Relaxed crystal structures

V3PtO (Pm-3m), relaxed in r2SCAN:
{"group": "Pm-3m", "cell": {"a": 3.979}, "sites": [["V", "3c", 0, 0.5, 0.5], ["Pt", "1a", 0, 0, 0], ["O", "1b", 0.5, 0.5, 0.5]]}

Ti3PdO (Pm-3m), relaxed in r2SCAN:
{"group": "Pm-3m", "cell": {"a": 4.082}, "sites": [["Ti", "3c", 0, 0.5, 0.5], ["Pd", "1a", 0, 0, 0], ["O", "1b", 0.5, 0.5, 0.5]]}

Sc3PtO (Pm-3m), no spin, relaxed in r2SCAN:
{"group": "Pm-3m", "cell": {"a": 4.313}, "sites": [["Sc", "3c", 0, 0.5, 0.5], ["Pt", "1a", 0, 0, 0], ["O", "1b", 0.5, 0.5, 0.5]]}

Ti3AlO (Pm-3m), no spin, relaxed in r2SCAN:
{"group": "Pm-3m", "cell": {"a": 4.104}, "sites": [["Ti", "3c", 0, 0.5, 0.5], ["Al", "1a", 0, 0, 0], ["O", "1b", 0.5, 0.5, 0.5]]}

Y3CdO (Pm-3m), relaxed in PBEsol:
{"group": "Pm-3m", "cell": {"a": 4.725}, "sites": [["Y", "3c", 0, 0.5, 0.5], ["Cd", "1a", 0, 0, 0], ["O", "1b", 0.5, 0.5, 0.5]]}

NaLi3O (R3m), relaxed in r2SCAN:
{"group": "R3m", "cell": {"a": 3.254, "c": 26.88}, "sites": [["O", "3a", 0, 0, 0], ["Li", "3a", 0, 0, 0.0724], ["Li", "3a", 0, 0, 0.3458], ["Li", "3a", 0, 0, 0.6312], ["Na", "3a", 0, 0, 0.8413]]}

Li3CdO (R3m), relaxed in r2SCAN:
{"group": "R3m", "cell": {"a": 3.142, "c": 23.856}, "sites": [["O", "3a", 0, 0, 0], ["Li", "3a", 0, 0, 0.0814], ["Li", "3a", 0, 0, 0.3466], ["Li", "3a", 0, 0, 0.6236], ["Cd", "3a", 0, 0, 0.8429]]}
